Relaxed surfaces of LaAu (Pnma)

Miller indices refer to the conventional cell with roughly a = 7.7 Å, b = 4.9 Å, c = 5.9 Å. A slab's termination, or an adsorbate's site, needn't be the most stable one. Unless it was free, the lattice is the bulk crystal's, which may come from another functional.

A (101) slab (8 Au and 8 La atoms), relaxed in r2SCAN:
16
Lattice="4.8734 0 0 0 9.6771 0 0 0 24.6161" pbc="T T F"
La 1.218 6.746 8.1
Au 3.655 5.172 9.041
La 1.218 2.972 9.072
Au 1.218 9.46 9.609
Au 3.655 1.453 10.393
La 3.655 7.904 10.759
Au 1.218 5.612 10.889
La 3.655 4.03 12.046
La 1.218 0.81 12.571
Au 3.655 8.904 13.727
La 1.218 6.613 13.857
Au 1.218 3.387 14.223
Au 3.655 5.056 15.007
La 3.655 1.868 15.544
Au 1.218 9.345 15.575
La 3.655 7.77 16.516

A (101) slab with H added as an adsorbate (16 Au, 1 H and 16 La atoms), relaxed in r2SCAN with the first 16 atoms held:
33
Lattice="-9.7469 0 0 -4.8734 -9.6771 0 0 0 24.6161" pbc="T T F"
La -8.528 -2.931 6.85
La -3.655 -2.931 6.85
La -8.528 -6.705 7.822
La -3.655 -6.705 7.822
Au -10.965 -4.505 7.791
Au -6.092 -4.505 7.791
Au -8.528 -0.217 8.359
Au -3.655 -0.217 8.359
Au -10.965 -8.224 9.143
Au -6.092 -8.224 9.143
La -6.092 -1.773 9.509
La -1.218 -1.773 9.509
Au -8.528 -4.065 9.639
Au -3.655 -4.065 9.639
La -10.965 -5.647 10.796
La -6.092 -5.647 10.796
La -13.402 -8.892 11.316
La -8.528 -8.854 11.295
Au -6.087 -0.772 12.49
Au -1.223 -0.772 12.49
La -8.528 -3.038 12.646
La -3.655 -3.061 12.676
Au -3.655 -6.279 12.91
Au -8.528 -6.316 12.989
Au -10.922 -4.627 13.737
Au -6.135 -4.627 13.737
La -11.026 -7.789 14.293
La -6.031 -7.789 14.293
Au -3.655 -0.067 14.253
Au -8.528 -0.365 14.358
H -3.655 -2.807 15.171
La -5.92 -1.915 15.282
La -1.391 -1.915 15.282

A (101) slab with H added as an adsorbate (16 Au, 1 H and 16 La atoms), relaxed in r2SCAN with the first 16 atoms held:
33
Lattice="-9.7469 0 0 -4.8734 -9.6771 0 0 0 24.6161" pbc="T T F"
La -8.528 -2.931 6.85
La -3.655 -2.931 6.85
La -8.528 -6.705 7.822
La -3.655 -6.705 7.822
Au -10.965 -4.505 7.791
Au -6.092 -4.505 7.791
Au -8.528 -0.217 8.359
Au -3.655 -0.217 8.359
Au -10.965 -8.224 9.143
Au -6.092 -8.224 9.143
La -6.092 -1.773 9.509
La -1.218 -1.773 9.509
Au -8.528 -4.065 9.639
Au -3.655 -4.065 9.639
La -10.965 -5.647 10.796
La -6.092 -5.647 10.796
La -13.412 -8.875 11.326
La -8.518 -8.875 11.326
Au -6.092 -0.794 12.467
Au -1.218 -0.798 12.481
La -8.544 -3.073 12.613
La -3.64 -3.073 12.613
Au -8.518 -6.3 12.965
Au -3.666 -6.3 12.965
Au -10.965 -4.659 13.749
Au -6.092 -4.608 13.754
La -10.965 -7.825 14.275
La -6.092 -7.805 14.302
Au -8.528 -0.339 14.28
Au -3.655 -0.339 14.28
La -6.092 -1.907 15.267
La -1.218 -1.959 15.456
H -1.218 -2.047 17.598
